Relaxed crystal structures

CsLuW2O8 (P-3m1), relaxed in HSE06:
{"group": "P-3m1", "cell": {"a": 5.992, "c": 8.405}, "sites": [["Cs", "1a", 0, 0, 0], ["Lu", "1b", 0, 0, 0.5], ["W", "2d", "1/3", "2/3", 0.2763], ["O", "2d", "1/3", "2/3", 0.0705], ["O", "6i", 0.1704, 0.8296, 0.3433]]}

CsLuO2 (P-3m1), relaxed in HSE06:
{"group": "P-3m1", "cell": {"a": 3.452, "c": 6.935}, "sites": [["Cs", "1a", 0, 0, 0], ["Lu", "1b", 0, 0, 0.5], ["O", "2d", "1/3", "2/3", 0.3381]]}

CsLuF4 (P-3m1), relaxed in HSE06:
{"group": "P-3m1", "cell": {"a": 4.01, "c": 15.613}, "sites": [["Cs", "1a", 0, 0, 0], ["Cs", "1b", 0, 0, 0.5], ["Lu", "2d", "1/3", "2/3", 0.2505], ["F", "2d", "1/3", "2/3", 0.1147], ["F", "2d", "1/3", "2/3", 0.386], ["F", "2d", "2/3", "1/3", 0.2269], ["F", "2c", 0, 0, 0.2745]]}

Cs2PtF6 (P-3m1), relaxed in HSE06:
{"group": "P-3m1", "cell": {"a": 6.293, "c": 5.173}, "sites": [["Pt", "1a", 0, 0, 0], ["Cs", "2d", "1/3", "2/3", 0.7079], ["F", "6i", 0.1484, 0.8516, 0.2066]]}

CsBiF4 (P-3m1), relaxed in HSE06:
{"group": "P-3m1", "cell": {"a": 4.213, "c": 15.688}, "sites": [["Cs", "1a", 0, 0, 0], ["Cs", "1b", 0, 0, 0.5], ["Bi", "2d", "1/3", "2/3", 0.2507], ["F", "2d", "1/3", "2/3", 0.108], ["F", "2d", "1/3", "2/3", 0.3928], ["F", "2d", "2/3", "1/3", 0.2268], ["F", "2c", 0, 0, 0.2759]]}

CsPb2LaF8 (P-3m1), relaxed in HSE06:
{"group": "P-3m1", "cell": {"a": 4.25, "c": 15.272}, "sites": [["Cs", "1a", 0, 0, 0], ["La", "1b", 0, 0, 0.5], ["Pb", "2d", "1/3", "2/3", 0.2543], ["F", "2d", "1/3", "2/3", 0.1099], ["F", "2d", "2/3", "1/3", 0.2309], ["F", "2c", 0, 0, 0.3496], ["F", "2d", "1/3", "2/3", 0.4699]]}

CsPb2BiF8 (P-3m1), relaxed in HSE06:
{"group": "P-3m1", "cell": {"a": 4.211, "c": 15.257}, "sites": [["Cs", "1a", 0, 0, 0], ["Bi", "1b", 0, 0, 0.5], ["Pb", "2d", "1/3", "2/3", 0.2563], ["F", "2d", "1/3", "2/3", 0.1115], ["F", "2d", "2/3", "1/3", 0.2317], ["F", "2c", 0, 0, 0.3533], ["F", "2d", "1/3", "2/3", 0.4744]]}

CsLa3O4F2 (P-3m1), relaxed in HSE06:
{"group": "P-3m1", "cell": {"a": 4.026, "c": 13.326}, "sites": [["Cs", "1a", 0, 0, 0], ["La", "1b", 0, 0, 0.5], ["La", "2d", "1/3", "2/3", 0.2673], ["F", "2d", "2/3", "1/3", 0.1376], ["O", "2c", 0, 0, 0.292], ["O", "2d", "1/3", "2/3", 0.4314]]}

CsPb2F5 (P-3m1), relaxed in HSE06:
{"group": "P-3m1", "cell": {"a": 4.253, "c": 10.743}, "sites": [["Cs", "1a", 0, 0, 0], ["F", "1b", 0, 0, 0.5], ["Pb", "2d", "1/3", "2/3", 0.362], ["F", "2d", "1/3", "2/3", 0.1563], ["F", "2d", "2/3", "1/3", 0.3305]]}

CsPb2BrF4 (P-3m1), relaxed in HSE06:
{"group": "P-3m1", "cell": {"a": 4.299, "c": 12.219}, "sites": [["Cs", "1a", 0, 0, 0], ["Br", "1b", 0, 0, 0.5], ["Pb", "2d", "1/3", "2/3", 0.3172], ["F", "2d", "1/3", "2/3", 0.1358], ["F", "2d", "2/3", "1/3", 0.2885]]}

CsTl2F3 (P-3m1), relaxed in HSE06:
{"group": "P-3m1", "cell": {"a": 4.102, "c": 10.014}, "sites": [["Cs", "1a", 0, 0, 0], ["F", "1b", 0, 0, 0.5], ["F", "2d", "1/3", "2/3", 0.1819], ["Tl", "2d", "2/3", "1/3", 0.342]]}

CsTlF2 (R-3m), relaxed in HSE06:
{"group": "R-3m", "cell": {"a": 4.145, "c": 20.338}, "sites": [["Cs", "3a", 0, 0, 0], ["Tl", "3b", 0, 0, 0.5], ["F", "6c", 0, 0, 0.2446]]}

CsTl2LaF6 (P-3m1), relaxed in HSE06:
{"group": "P-3m1", "cell": {"a": 4.223, "c": 14.202}, "sites": [["Cs", "1a", 0, 0, 0], ["La", "1b", 0, 0, 0.5], ["Tl", "2d", "1/3", "2/3", 0.2338], ["F", "2d", "2/3", "1/3", 0.125], ["F", "2c", 0, 0, 0.3383], ["F", "2d", "1/3", "2/3", 0.466]]}
